Relaxed structures from a DFT study of an adlayer of PF3 on Ru/Si-terminated CsCl-type RuSi(110)

They can include metastable forms and reference structures, such as a clean host or a free molecule. Learned potentials proposed many of the starting structures, and made any amorphous part.

A slab (F12P4Ru32Si32), relaxed in rev-vdW-DF2 with the first 32 atoms held:
80
Lattice="10.1525 0 0 -3.3842 9.5719 0 0 0 22.5" pbc="T T F"
Ru 0.846 1.196 6
Si 3.384 1.196 6
Ru 5.922 1.196 6
Si 8.46 1.196 6
Si 0 3.59 6
Ru 2.538 3.59 6
Si 5.076 3.59 6
Ru 7.614 3.59 6
Ru -0.846 5.982 6
Si 1.692 5.982 6
Ru 4.23 5.982 6
Si 6.768 5.982 6
Si -1.692 8.375 6
Ru 0.846 8.375 6
Si 3.384 8.375 6
Ru 5.922 8.375 6
Si 0 0 8.072
Ru 2.538 0 8.072
Si 5.076 0 8.072
Ru 7.614 0 8.072
Ru -0.846 2.393 8.072
Si 1.692 2.393 8.072
Ru 4.23 2.393 8.072
Si 6.768 2.393 8.072
Si -1.692 4.786 8.072
Ru 0.846 4.786 8.072
Si 3.384 4.786 8.072
Ru 5.922 4.786 8.072
Ru -2.538 7.179 8.072
Si 0 7.179 8.072
Ru 2.538 7.179 8.072
Si 5.076 7.179 8.072
Ru 0.787 1.237 10.135
Ru 5.864 1.236 10.135
Ru 2.595 3.548 10.134
Ru 7.67 3.549 10.134
Ru -0.904 6.022 10.134
Ru 4.171 6.023 10.135
Ru 0.902 8.335 10.134
Ru 5.979 8.334 10.135
Si 3.368 1.174 10.166
Si 8.444 1.174 10.166
Si 0.013 3.609 10.165
Si 5.09 3.609 10.165
Si 1.675 5.96 10.166
Si 6.752 5.96 10.166
Si -1.679 8.395 10.165
Si 3.397 8.395 10.165
Ru 0.843 4.779 12.093
Ru 5.916 4.782 12.094
Ru -0.852 9.568 12.094
Ru 4.227 9.565 12.094
Si 0.001 0.005 12.232
Si 5.078 0.004 12.232
Si 1.694 2.397 12.232
Si 6.77 2.397 12.232
Si -1.691 4.791 12.232
Si 3.386 4.791 12.232
Si 0.001 7.183 12.232
Si 5.078 7.183 12.233
Ru 4.228 2.387 12.344
Ru 9.299 2.392 12.344
Ru 2.531 7.176 12.344
Ru 7.613 7.173 12.344
P 4.205 2.374 14.566
P 9.287 2.37 14.566
P 2.515 7.154 14.566
P 7.589 7.165 14.566
F 3.412 1.24 15.32
F 8.477 1.248 15.32
F 1.705 6.03 15.318
F 6.795 6.033 15.323
F 0.492 2.223 15.36
F 5.561 2.253 15.367
F 3.613 3.608 15.355
F 8.72 3.611 15.361
F -1.208 7.046 15.367
F 3.871 7.008 15.363
F 1.945 8.394 15.361
F 6.997 8.401 15.351

A slab (F12P4Ru32Si32), relaxed in rev-vdW-DF2 with the first 32 atoms held:
80
Lattice="10.1525 0 0 -3.3842 9.5719 0 0 0 22.5" pbc="T T F"
Ru 0.846 1.196 6
Si 3.384 1.196 6
Ru 5.922 1.196 6
Si 8.46 1.196 6
Si 0 3.59 6
Ru 2.538 3.59 6
Si 5.076 3.59 6
Ru 7.614 3.59 6
Ru -0.846 5.982 6
Si 1.692 5.982 6
Ru 4.23 5.982 6
Si 6.768 5.982 6
Si -1.692 8.375 6
Ru 0.846 8.375 6
Si 3.384 8.375 6
Ru 5.922 8.375 6
Si 0 0 8.072
Ru 2.538 0 8.072
Si 5.076 0 8.072
Ru 7.614 0 8.072
Ru -0.846 2.393 8.072
Si 1.692 2.393 8.072
Ru 4.23 2.393 8.072
Si 6.768 2.393 8.072
Si -1.692 4.786 8.072
Ru 0.846 4.786 8.072
Si 3.384 4.786 8.072
Ru 5.922 4.786 8.072
Ru -2.538 7.179 8.072
Si 0 7.179 8.072
Ru 2.538 7.179 8.072
Si 5.076 7.179 8.072
Ru 0.788 1.239 10.135
Ru 5.867 1.237 10.134
Ru 2.597 3.549 10.135
Ru 7.671 3.551 10.135
Ru -0.902 6.023 10.135
Ru 4.172 6.024 10.135
Ru 0.902 8.336 10.135
Ru 5.981 8.335 10.134
Si 3.372 1.177 10.165
Si 8.446 1.178 10.164
Si 0.015 3.612 10.167
Si 5.092 3.612 10.166
Si 1.678 5.964 10.165
Si 6.755 5.963 10.164
Si -1.676 8.397 10.167
Si 3.399 8.398 10.166
Ru 2.537 0.01 12.093
Ru 7.624 0.003 12.093
Ru 0.855 4.788 12.094
Ru 5.921 4.796 12.093
Si 1.688 2.391 12.232
Si 6.765 2.391 12.232
Si 3.382 4.783 12.232
Si 8.459 4.783 12.233
Si -0.003 7.176 12.233
Si 5.073 7.176 12.232
Si 1.69 9.569 12.233
Si 6.767 9.568 12.232
Ru 4.241 2.394 12.344
Ru 9.302 2.401 12.344
Ru -2.53 7.178 12.345
Ru 2.535 7.189 12.345
P -0.818 2.395 14.566
P 4.225 2.43 14.567
P -2.54 7.216 14.567
P 2.568 7.195 14.567
F -0.155 1.189 15.343
F 2.867 2.656 15.342
F 5.084 3.511 15.327
F -0.089 3.565 15.332
F 3.239 5.997 15.348
F 6.256 7.441 15.345
F -1.681 8.3 15.324
F 3.293 8.373 15.324
F 4.709 1.163 15.374
F 7.976 2.429 15.37
F -2.05 5.952 15.375
F 1.21 7.226 15.371

A slab (F12P4Ru32Si32), relaxed in rev-vdW-DF2 with the first 32 atoms held:
80
Lattice="10.1525 0 0 -3.3842 9.5719 0 0 0 22.5" pbc="T T F"
Ru 0.846 1.196 6
Si 3.384 1.196 6
Ru 5.922 1.196 6
Si 8.46 1.196 6
Si 0 3.59 6
Ru 2.538 3.59 6
Si 5.076 3.59 6
Ru 7.614 3.59 6
Ru -0.846 5.982 6
Si 1.692 5.982 6
Ru 4.23 5.982 6
Si 6.768 5.982 6
Si -1.692 8.375 6
Ru 0.846 8.375 6
Si 3.384 8.375 6
Ru 5.922 8.375 6
Si 0 0 8.072
Ru 2.538 0 8.072
Si 5.076 0 8.072
Ru 7.614 0 8.072
Ru -0.846 2.393 8.072
Si 1.692 2.393 8.072
Ru 4.23 2.393 8.072
Si 6.768 2.393 8.072
Si -1.692 4.786 8.072
Ru 0.846 4.786 8.072
Si 3.384 4.786 8.072
Ru 5.922 4.786 8.072
Ru -2.538 7.179 8.072
Si 0 7.179 8.072
Ru 2.538 7.179 8.072
Si 5.076 7.179 8.072
Ru 0.905 1.155 10.135
Ru 5.978 1.157 10.134
Ru 2.479 3.631 10.135
Ru 7.559 3.629 10.134
Ru -0.791 5.943 10.134
Ru 4.289 5.941 10.135
Ru 0.79 8.415 10.134
Ru 5.863 8.417 10.135
Si 3.399 1.216 10.165
Si 8.474 1.218 10.165
Si -0.016 3.569 10.166
Si 5.062 3.567 10.166
Si 1.705 6.003 10.165
Si 6.784 6.002 10.165
Si -1.707 8.353 10.166
Si 3.368 8.355 10.166
Ru -0.842 2.384 12.094
Ru 4.22 2.394 12.094
Ru 2.543 7.17 12.094
Ru 7.605 7.18 12.094
Si 0.004 0.004 12.231
Si 5.08 0.004 12.234
Si 1.695 2.399 12.231
Si 6.771 2.398 12.234
Si -1.689 4.79 12.233
Si 3.388 4.79 12.231
Si 0.003 7.184 12.234
Si 5.079 7.184 12.231
Ru 7.601 0.006 12.344
Ru 0.833 4.791 12.344
Ru 5.932 4.775 12.344
Ru -0.837 9.561 12.344
P 2.5 0.001 14.566
P 0.857 4.751 14.566
P 5.885 4.786 14.566
P 4.244 9.537 14.565
F 1.773 1.174 15.335
F 5.208 3.584 15.328
F -0.049 3.709 15.327
F 2.205 4.459 15.336
F 5.156 5.958 15.335
F -1.562 8.371 15.328
F 3.334 8.499 15.328
F 5.591 9.238 15.334
F 3.853 0.035 15.378
F 7.213 1.253 15.378
F 7.238 4.822 15.378
F 0.435 6.037 15.377

A slab (F15P5Ru32Si32), relaxed in rev-vdW-DF2 with the first 32 atoms held:
84
Lattice="10.1525 0 0 -3.3842 9.5719 0 0 0 22.5" pbc="T T F"
Ru 0.846 1.196 6
Si 3.384 1.196 6
Ru 5.922 1.196 6
Si 8.46 1.196 6
Si 0 3.59 6
Ru 2.538 3.59 6
Si 5.076 3.59 6
Ru 7.614 3.59 6
Ru -0.846 5.982 6
Si 1.692 5.982 6
Ru 4.23 5.982 6
Si 6.768 5.982 6
Si -1.692 8.375 6
Ru 0.846 8.375 6
Si 3.384 8.375 6
Ru 5.922 8.375 6
Si 0 0 8.072
Ru 2.538 0 8.072
Si 5.076 0 8.072
Ru 7.614 0 8.072
Ru -0.846 2.393 8.072
Si 1.692 2.393 8.072
Ru 4.23 2.393 8.072
Si 6.768 2.393 8.072
Si -1.692 4.786 8.072
Ru 0.846 4.786 8.072
Si 3.384 4.786 8.072
Ru 5.922 4.786 8.072
Ru -2.538 7.179 8.072
Si 0 7.179 8.072
Ru 2.538 7.179 8.072
Si 5.076 7.179 8.072
Ru 0.848 1.206 10.058
Si 8.476 1.227 10.143
Si 0.001 3.581 10.134
Ru 7.538 3.639 10.135
Ru -0.779 5.932 10.12
Si 6.759 6.003 10.149
Ru 0.916 8.336 10.139
Si -1.685 8.363 10.115
Ru 5.856 8.412 10.112
Si 3.376 1.171 10.159
Ru 5.935 1.205 10.182
Ru 2.554 3.585 10.193
Si 5.066 3.592 10.207
Si 1.697 5.98 10.207
Ru 4.216 5.984 10.212
Si 3.393 8.382 10.191
Ru -2.532 7.191 12.038
Ru -0.878 9.529 12.05
Ru -0.846 2.429 12.055
Si 1.661 2.338 12.185
Si 8.437 4.811 12.157
Si 5.091 7.191 12.23
Si -3.309 9.557 12.169
Si 1.707 9.57 12.175
Si 6.773 2.391 12.252
Ru 0.838 4.756 12.349
Si 3.373 4.784 12.276
Si -0.061 7.167 12.264
Ru 7.744 0.057 12.351
Ru 4.211 2.308 12.359
Ru 5.918 4.789 12.369
Ru 2.528 7.242 12.396
P 8.375 0.187 14.51
P 3.856 1.944 14.522
P 0.313 4.508 14.512
P 6.091 4.962 14.579
P 2.193 7.537 14.587
F 9.883 0.508 14.888
F 3.247 0.55 14.961
F -0.167 3.086 15.007
F -0.907 5.32 15.104
F 6.657 6.283 15.217
F 0.739 7.342 15.182
F 2.374 8.986 15.206
F 2.834 2.824 15.337
F 6.979 3.935 15.376
F 4.92 8.471 15.421
F 7.728 1.222 15.498
F 4.797 4.833 15.472
F 5.031 1.998 15.566
F 1.302 4.79 15.699
F 2.977 6.756 15.697

A slab (F15P5Ru32Si32), relaxed in rev-vdW-DF2 with the first 32 atoms held:
84
Lattice="10.1525 0 0 -3.3842 9.5719 0 0 0 22.5" pbc="T T F"
Ru 0.846 1.196 6
Si 3.384 1.196 6
Ru 5.922 1.196 6
Si 8.46 1.196 6
Si 0 3.59 6
Ru 2.538 3.59 6
Si 5.076 3.59 6
Ru 7.614 3.59 6
Ru -0.846 5.982 6
Si 1.692 5.982 6
Ru 4.23 5.982 6
Si 6.768 5.982 6
Si -1.692 8.375 6
Ru 0.846 8.375 6
Si 3.384 8.375 6
Ru 5.922 8.375 6
Si 0 0 8.072
Ru 2.538 0 8.072
Si 5.076 0 8.072
Ru 7.614 0 8.072
Ru -0.846 2.393 8.072
Si 1.692 2.393 8.072
Ru 4.23 2.393 8.072
Si 6.768 2.393 8.072
Si -1.692 4.786 8.072
Ru 0.846 4.786 8.072
Si 3.384 4.786 8.072
Ru 5.922 4.786 8.072
Ru -2.538 7.179 8.072
Si 0 7.179 8.072
Ru 2.538 7.179 8.072
Si 5.076 7.179 8.072
Ru 0.791 1.236 10.135
Ru 5.846 1.242 10.124
Si 8.446 1.18 10.138
Ru 7.666 3.545 10.136
Ru 4.184 6.015 10.125
Ru 0.916 8.331 10.139
Ru 5.992 8.336 10.117
Si 3.399 8.386 10.131
Si 3.365 1.189 10.162
Si -0.007 3.589 10.195
Ru 2.525 3.594 10.194
Si 5.075 3.612 10.157
Ru -0.845 5.984 10.189
Si 1.7 5.982 10.191
Si 6.77 5.96 10.153
Si -1.667 8.389 10.163
Ru 4.207 9.565 12.037
Ru 2.559 0.001 12.083
Ru 5.928 4.787 12.079
Si 0.024 0.021 12.196
Si 6.715 2.406 12.177
Si 3.404 4.763 12.243
Si 8.414 4.795 12.229
Si 0.038 7.223 12.232
Si 5.135 7.164 12.152
Si 1.687 9.537 12.236
Si 1.665 2.368 12.251
Ru -2.529 7.234 12.348
Ru 9.259 2.326 12.351
Ru 4.203 2.378 12.353
Ru 0.812 4.799 12.361
Ru 2.627 7.177 12.355
P 8.682 2.002 14.502
P 3.229 7.233 14.528
P 4.215 2.148 14.559
P 0.639 4.843 14.566
P -2.462 7.491 14.551
F 7.996 0.621 14.845
F 4.686 7.717 14.907
F 5.278 1.2 15.237
F 7.576 2.884 15.208
F -0.777 4.609 15.238
F 7.013 8.756 15.213
F 2.947 1.535 15.272
F 3.371 5.882 15.339
F -1.077 7.685 15.278
F 0.91 6.151 15.4
F 4.436 3.392 15.492
F 1.467 3.855 15.469
F 7.09 6.389 15.499
F 2.487 8.12 15.591
F -0.416 1.961 15.669

A slab (F15P5Ru32Si32), relaxed in rev-vdW-DF2 with the first 32 atoms held:
84
Lattice="10.1525 0 0 -3.3842 9.5719 0 0 0 22.5" pbc="T T F"
Ru 0.846 1.196 6
Si 3.384 1.196 6
Ru 5.922 1.196 6
Si 8.46 1.196 6
Si 0 3.59 6
Ru 2.538 3.59 6
Si 5.076 3.59 6
Ru 7.614 3.59 6
Ru -0.846 5.982 6
Si 1.692 5.982 6
Ru 4.23 5.982 6
Si 6.768 5.982 6
Si -1.692 8.375 6
Ru 0.846 8.375 6
Si 3.384 8.375 6
Ru 5.922 8.375 6
Si 0 0 8.072
Ru 2.538 0 8.072
Si 5.076 0 8.072
Ru 7.614 0 8.072
Ru -0.846 2.393 8.072
Si 1.692 2.393 8.072
Ru 4.23 2.393 8.072
Si 6.768 2.393 8.072
Si -1.692 4.786 8.072
Ru 0.846 4.786 8.072
Si 3.384 4.786 8.072
Ru 5.922 4.786 8.072
Ru -2.538 7.179 8.072
Si 0 7.179 8.072
Ru 2.538 7.179 8.072
Si 5.076 7.179 8.072
Ru 0.854 1.192 10.073
Si 8.474 1.208 10.145
Si -0.002 3.579 10.129
Ru 7.614 3.592 10.075
Si 3.378 1.171 10.156
Ru 5.925 1.2 10.173
Ru 2.55 3.591 10.167
Si 5.081 3.613 10.155
Ru -0.85 5.987 10.172
Si 1.684 5.982 10.192
Ru 4.163 6.032 10.158
Si 6.746 5.97 10.161
Ru 0.902 8.338 10.156
Si -1.671 8.386 10.155
Si 3.386 8.389 10.195
Ru 5.919 8.371 10.173
Ru -0.821 2.401 12.06
Ru 5.917 4.779 12.088
Ru -0.843 9.559 12.099
Si 5.079 0.041 12.216
Si 1.72 2.332 12.167
Si 6.785 2.441 12.182
Si 3.392 4.826 12.242
Si 8.436 4.756 12.193
Si -0.047 7.165 12.237
Si 5.026 7.168 12.235
Si -3.311 9.568 12.168
Ru 4.237 2.425 12.339
Ru 0.828 4.728 12.322
Ru 7.571 7.135 12.338
Ru 7.687 0.081 12.355
Ru 2.511 7.211 12.392
P 8.262 0.548 14.482
P 4.418 2.566 14.539
P 0.753 4.186 14.49
P 7.283 6.892 14.523
P 2.103 7.512 14.578
F 8.237 2.065 14.948
F 0.744 2.658 14.903
F 9.755 0.275 14.963
F 7.327 5.444 15.146
F 1.813 8.969 15.115
F 4.515 3.996 15.203
F 0.792 6.908 15.231
F 5.898 7.274 15.192
F 5.659 1.963 15.3
F -0.425 4.609 15.44
F 1.951 4.587 15.44
F 3.313 1.938 15.467
F -1.929 7.621 15.55
F 3.122 7.055 15.68
F 4.206 9.521 15.771

A slab (F18P6Ru32Si32), relaxed in rev-vdW-DF2 with the first 32 atoms held:
88
Lattice="10.1525 0 0 -3.3842 9.5719 0 0 0 22.5" pbc="T T F"
Ru 0.846 1.196 6
Si 3.384 1.196 6
Ru 5.922 1.196 6
Si 8.46 1.196 6
Si 0 3.59 6
Ru 2.538 3.59 6
Si 5.076 3.59 6
Ru 7.614 3.59 6
Ru -0.846 5.982 6
Si 1.692 5.982 6
Ru 4.23 5.982 6
Si 6.768 5.982 6
Si -1.692 8.375 6
Ru 0.846 8.375 6
Si 3.384 8.375 6
Ru 5.922 8.375 6
Si 0 0 8.072
Ru 2.538 0 8.072
Si 5.076 0 8.072
Ru 7.614 0 8.072
Ru -0.846 2.393 8.072
Si 1.692 2.393 8.072
Ru 4.23 2.393 8.072
Si 6.768 2.393 8.072
Si -1.692 4.786 8.072
Ru 0.846 4.786 8.072
Si 3.384 4.786 8.072
Ru 5.922 4.786 8.072
Ru -2.538 7.179 8.072
Si 0 7.179 8.072
Ru 2.538 7.179 8.072
Si 5.076 7.179 8.072
Si 8.474 1.184 10.127
Ru 5.848 1.252 10.128
Ru 7.688 3.534 10.127
Si 5.063 3.602 10.13
Ru 4.164 6.026 10.119
Si 6.764 5.955 10.136
Ru 5.987 8.332 10.116
Si 3.389 8.403 10.136
Ru 0.855 1.191 10.19
Si 3.376 1.206 10.188
Si 0.008 3.581 10.187
Ru 2.528 3.595 10.194
Ru -0.849 5.979 10.183
Si 1.692 6 10.18
Si -1.692 8.357 10.175
Ru 0.851 8.378 10.183
Ru 7.622 0.04 12.027
Ru 5.916 4.747 12.029
Si 5.078 7.178 12.113
Si 5.113 0.027 12.208
Si 6.769 2.395 12.172
Si 3.39 4.797 12.225
Si 8.425 4.76 12.213
Si 0 7.178 12.209
Si 6.764 9.561 12.225
Si 1.691 2.392 12.26
Ru 0.837 4.836 12.335
Ru 7.546 7.137 12.346
Ru -0.844 9.524 12.326
Ru -0.825 2.366 12.367
Ru 4.209 2.417 12.373
Ru 2.609 7.226 12.353
P 0.786 4.91 14.532
P 7.117 6.924 14.541
P 3.09 7.42 14.544
P -0.728 9.424 14.518
P 8.863 2.146 14.553
P 4.686 2.625 14.562
F 4.439 8.155 14.831
F 5.786 6.18 14.869
F 8.193 0.813 15.013
F 5.316 3.975 15.028
F 4 0.203 15.234
F 5.787 1.699 15.202
F 7.806 3.103 15.221
F -0.503 4.526 15.325
F 0.912 6.279 15.303
F -0.834 8.051 15.283
F 1.782 4.072 15.403
F 3.394 6.115 15.381
F 6.836 8.22 15.403
F 1.719 0.689 15.451
F 7.928 6.128 15.623
F -0.212 2.152 15.697
F 3.64 2.555 15.734
F 2.327 8.2 15.673

A slab (F18P6Ru32Si32), relaxed in rev-vdW-DF2 with the first 32 atoms held:
88
Lattice="10.1525 0 0 -3.3842 9.5719 0 0 0 22.5" pbc="T T F"
Ru 0.846 1.196 6
Si 3.384 1.196 6
Ru 5.922 1.196 6
Si 8.46 1.196 6
Si 0 3.59 6
Ru 2.538 3.59 6
Si 5.076 3.59 6
Ru 7.614 3.59 6
Ru -0.846 5.982 6
Si 1.692 5.982 6
Ru 4.23 5.982 6
Si 6.768 5.982 6
Si -1.692 8.375 6
Ru 0.846 8.375 6
Si 3.384 8.375 6
Ru 5.922 8.375 6
Si 0 0 8.072
Ru 2.538 0 8.072
Si 5.076 0 8.072
Ru 7.614 0 8.072
Ru -0.846 2.393 8.072
Si 1.692 2.393 8.072
Ru 4.23 2.393 8.072
Si 6.768 2.393 8.072
Si -1.692 4.786 8.072
Ru 0.846 4.786 8.072
Si 3.384 4.786 8.072
Ru 5.922 4.786 8.072
Ru -2.538 7.179 8.072
Si 0 7.179 8.072
Ru 2.538 7.179 8.072
Si 5.076 7.179 8.072
Si 8.474 1.184 10.128
Ru 5.848 1.253 10.128
Ru 7.689 3.534 10.128
Si 5.063 3.602 10.129
Ru 4.164 6.026 10.118
Si 6.765 5.955 10.136
Ru 5.988 8.332 10.117
Si 3.388 8.402 10.136
Ru 0.855 1.191 10.191
Si 3.376 1.206 10.188
Si 0.008 3.58 10.187
Ru 2.529 3.595 10.193
Ru -0.85 5.979 10.183
Si 1.691 6 10.178
Si -1.691 8.358 10.176
Ru 0.851 8.379 10.183
Ru 7.62 0.038 12.027
Ru 5.917 4.748 12.028
Si 5.077 7.179 12.112
Si 5.113 0.027 12.209
Si 6.769 2.394 12.173
Si 3.39 4.797 12.225
Si 8.426 4.76 12.212
Si 0 7.178 12.209
Si 6.764 9.561 12.225
Si 1.692 2.392 12.26
Ru 0.838 4.835 12.333
Ru 7.546 7.138 12.347
Ru -0.841 9.524 12.328
Ru -0.825 2.364 12.369
Ru 4.209 2.419 12.371
Ru 2.608 7.222 12.351
P 0.773 4.914 14.529
P 7.106 6.928 14.542
P 3.076 7.421 14.544
P -0.741 9.43 14.521
P 8.859 2.148 14.556
P 4.685 2.629 14.559
F 4.422 8.159 14.839
F 5.771 6.186 14.86
F 8.199 0.811 15.016
F 5.325 3.975 15.022
F 5.775 1.696 15.207
F 7.793 3.098 15.219
F 3.976 0.217 15.254
F -0.53 4.537 15.302
F 0.894 6.284 15.3
F -0.851 8.058 15.289
F 1.694 0.696 15.442
F 1.754 4.075 15.416
F 3.378 6.118 15.386
F 6.818 8.227 15.398
F 7.905 6.137 15.636
F -0.223 2.169 15.706
F 3.632 2.574 15.725
F 2.303 8.205 15.663

A slab (F18P6Ru32Si32), relaxed in rev-vdW-DF2 with the first 32 atoms held:
88
Lattice="10.1525 0 0 -3.3842 9.5719 0 0 0 22.5" pbc="T T F"
Ru 0.846 1.196 6
Si 3.384 1.196 6
Ru 5.922 1.196 6
Si 8.46 1.196 6
Si 0 3.59 6
Ru 2.538 3.59 6
Si 5.076 3.59 6
Ru 7.614 3.59 6
Ru -0.846 5.982 6
Si 1.692 5.982 6
Ru 4.23 5.982 6
Si 6.768 5.982 6
Si -1.692 8.375 6
Ru 0.846 8.375 6
Si 3.384 8.375 6
Ru 5.922 8.375 6
Si 0 0 8.072
Ru 2.538 0 8.072
Si 5.076 0 8.072
Ru 7.614 0 8.072
Ru -0.846 2.393 8.072
Si 1.692 2.393 8.072
Ru 4.23 2.393 8.072
Si 6.768 2.393 8.072
Si -1.692 4.786 8.072
Ru 0.846 4.786 8.072
Si 3.384 4.786 8.072
Ru 5.922 4.786 8.072
Ru -2.538 7.179 8.072
Si 0 7.179 8.072
Ru 2.538 7.179 8.072
Si 5.076 7.179 8.072
Ru 0.767 1.247 10.127
Si 3.36 1.185 10.132
Ru 5.872 1.238 10.104
Si 8.445 1.206 10.123
Ru 0.901 8.327 10.118
Ru 6.007 8.318 10.131
Si -1.675 8.366 10.131
Si 3.406 8.389 10.133
Si -0.012 3.593 10.188
Ru 2.533 3.587 10.182
Si 5.061 3.587 10.168
Ru 7.602 3.602 10.188
Ru -0.831 5.969 10.207
Si 1.704 5.985 10.191
Ru 4.221 5.997 10.186
Si 6.782 5.98 10.194
Ru 7.666 0.009 12.021
Ru -0.893 9.562 12.03
Si 5.077 0.015 12.088
Si 1.672 2.355 12.209
Si 6.757 2.389 12.225
Si 3.376 4.793 12.2
Si 0.008 7.192 12.224
Si 5.09 7.224 12.212
Si -3.368 9.558 12.186
Ru 4.241 2.303 12.31
Ru 5.857 4.78 12.318
Si 8.453 4.774 12.27
Ru 9.25 2.401 12.355
Ru 0.921 4.767 12.371
Ru -2.494 7.149 12.4
Ru 2.532 7.3 12.373
P 9.208 1.849 14.524
P 3.972 1.864 14.491
P 5.615 4.825 14.502
P 2.572 7.943 14.537
P 0.933 4.898 14.577
P -2.454 7.54 14.62
F 2.717 9.5 14.722
F 3.641 0.366 14.78
F 8.291 0.651 14.943
F 0.359 1.311 15.228
F 4.297 4.283 15.177
F 5.461 6.208 15.214
F -1.292 8.375 15.234
F 2.195 5.465 15.339
F -0.149 5.781 15.288
F 6.535 8.375 15.269
F 2.8 2.41 15.38
F 6.617 4.15 15.495
F 1.309 7.8 15.461
F 5.126 2.001 15.557
F 8.685 2.811 15.649
F 0.777 3.688 15.554
F 3.63 7.599 15.64
F 7.768 6.411 15.715

A slab (F18P6Ru32Si32), relaxed in rev-vdW-DF2 with the first 32 atoms held:
88
Lattice="10.1525 0 0 -3.3842 9.5719 0 0 0 22.5" pbc="T T F"
Ru 0.846 1.196 6
Si 3.384 1.196 6
Ru 5.922 1.196 6
Si 8.46 1.196 6
Si 0 3.59 6
Ru 2.538 3.59 6
Si 5.076 3.59 6
Ru 7.614 3.59 6
Ru -0.846 5.982 6
Si 1.692 5.982 6
Ru 4.23 5.982 6
Si 6.768 5.982 6
Si -1.692 8.375 6
Ru 0.846 8.375 6
Si 3.384 8.375 6
Ru 5.922 8.375 6
Si 0 0 8.072
Ru 2.538 0 8.072
Si 5.076 0 8.072
Ru 7.614 0 8.072
Ru -0.846 2.393 8.072
Si 1.692 2.393 8.072
Ru 4.23 2.393 8.072
Si 6.768 2.393 8.072
Si -1.692 4.786 8.072
Ru 0.846 4.786 8.072
Si 3.384 4.786 8.072
Ru 5.922 4.786 8.072
Ru -2.538 7.179 8.072
Si 0 7.179 8.072
Ru 2.538 7.179 8.072
Si 5.076 7.179 8.072
Si 8.471 1.184 10.135
Ru 5.84 1.261 10.134
Ru 7.694 3.527 10.133
Si 5.069 3.607 10.133
Ru 4.174 6.018 10.111
Si 6.765 5.963 10.126
Ru 5.976 8.346 10.104
Si 3.383 8.397 10.128
Ru 0.865 1.18 10.193
Si 3.381 1.206 10.19
Si 0.005 3.579 10.197
Ru 2.532 3.592 10.197
Ru -0.857 5.981 10.177
Si 1.689 5.996 10.178
Si -1.689 8.361 10.181
Ru 0.846 8.374 10.189
Ru 7.59 0.032 12.027
Ru 5.951 4.756 12.026
Si 5.045 7.222 12.11
Si 5.093 0.034 12.189
Si 1.703 2.349 12.218
Si 6.761 2.402 12.185
Si 3.416 4.809 12.206
Si 8.446 4.777 12.229
Si -0.022 7.149 12.233
Si 6.75 9.557 12.221
Ru 0.808 4.831 12.316
Ru 2.614 7.176 12.339
Ru 7.505 7.17 12.312
Ru -0.815 2.336 12.379
Ru 4.211 2.452 12.416
Ru -0.806 9.503 12.376
P 1.12 4.505 14.473
P 6.926 6.896 14.462
P 2.585 7.609 14.541
P 8.787 2.126 14.572
P 4.623 2.699 14.627
F 5.502 6.259 14.627
P -0.887 9.385 14.583
F 8.058 0.771 14.902
F 1.353 3.018 14.918
F 2.62 9.123 14.918
F 7.75 3.198 15.092
F 5.247 4.064 15.066
F 2.405 5.024 15.241
F -1.058 7.975 15.284
F 1.39 0.562 15.403
F 5.675 1.815 15.378
F 1.281 7.253 15.363
F 6.595 8.113 15.415
F 3.7 0.225 15.502
F 7.649 5.951 15.489
F 0.045 4.878 15.558
F 3.604 7.189 15.658
F 3.546 2.67 15.775
F -0.555 2.115 15.923

A slab (F21P7Ru32Si32), relaxed in rev-vdW-DF2 with the first 32 atoms held:
92
Lattice="10.1525 0 0 -3.3842 9.5719 0 0 0 22.5" pbc="T T F"
Ru 0.846 1.196 6
Si 3.384 1.196 6
Ru 5.922 1.196 6
Si 8.46 1.196 6
Si 0 3.59 6
Ru 2.538 3.59 6
Si 5.076 3.59 6
Ru 7.614 3.59 6
Ru -0.846 5.982 6
Si 1.692 5.982 6
Ru 4.23 5.982 6
Si 6.768 5.982 6
Si -1.692 8.375 6
Ru 0.846 8.375 6
Si 3.384 8.375 6
Ru 5.922 8.375 6
Si 0 0 8.072
Ru 2.538 0 8.072
Si 5.076 0 8.072
Ru 7.614 0 8.072
Ru -0.846 2.393 8.072
Si 1.692 2.393 8.072
Ru 4.23 2.393 8.072
Si 6.768 2.393 8.072
Si -1.692 4.786 8.072
Ru 0.846 4.786 8.072
Si 3.384 4.786 8.072
Ru 5.922 4.786 8.072
Ru -2.538 7.179 8.072
Si 0 7.179 8.072
Ru 2.538 7.179 8.072
Si 5.076 7.179 8.072
Ru 0.851 1.21 10.134
Ru -0.791 5.941 10.098
Si 6.766 5.979 10.113
Si -1.723 8.343 10.12
Ru 0.84 8.387 10.144
Ru 5.86 8.427 10.13
Si 3.378 1.182 10.16
Ru 5.928 1.218 10.189
Si 8.458 1.226 10.173
Si 0.033 3.606 10.169
Ru 2.582 3.581 10.171
Si 5.09 3.587 10.216
Ru 7.599 3.609 10.207
Si 1.714 5.999 10.167
Ru 4.254 5.983 10.186
Si 3.384 8.405 10.182
Ru 7.57 7.094 12.022
Si 10.127 0.052 12.108
Si -0.075 7.118 12.124
Si 5.063 0.035 12.157
Si 1.712 2.333 12.161
Si 6.766 2.391 12.246
Si -1.668 4.844 12.195
Si 3.457 4.788 12.182
Si 5.051 7.147 12.207
Ru -0.768 2.487 12.311
Ru 0.955 4.829 12.271
Ru 2.509 7.293 12.297
Ru -0.951 9.463 12.269
Ru 7.691 0.057 12.373
Ru 4.189 2.312 12.376
Ru 5.91 4.774 12.518
P 1.527 4.511 14.443
P 1.83 7.539 14.437
F -2.81 8.206 14.446
P -1.545 9.162 14.418
P 9.117 2.826 14.515
P 4.318 2.188 14.616
P 4.566 9.251 14.601
F 1.897 3.029 14.833
F 2.94 5.13 14.77
P 6.153 5.108 14.804
F 0.41 6.888 14.768
F 1.399 8.992 14.836
F -1.304 4.348 14.883
F 4.87 7.735 14.883
F 1.183 0.802 15.132
F 7.813 2.217 15.111
F 5.672 1.679 15.166
F 7.27 6.106 15.264
F 9.158 0.217 15.438
F 3.451 1.24 15.525
F 4.199 3.373 15.638
F 5.029 5.67 15.741
F -0.944 8.548 15.738
F -0.223 2.573 15.841
F 6.557 3.996 15.842
F 2.449 7.202 15.848
F 3.581 9.417 15.816
F 0.94 4.841 15.873
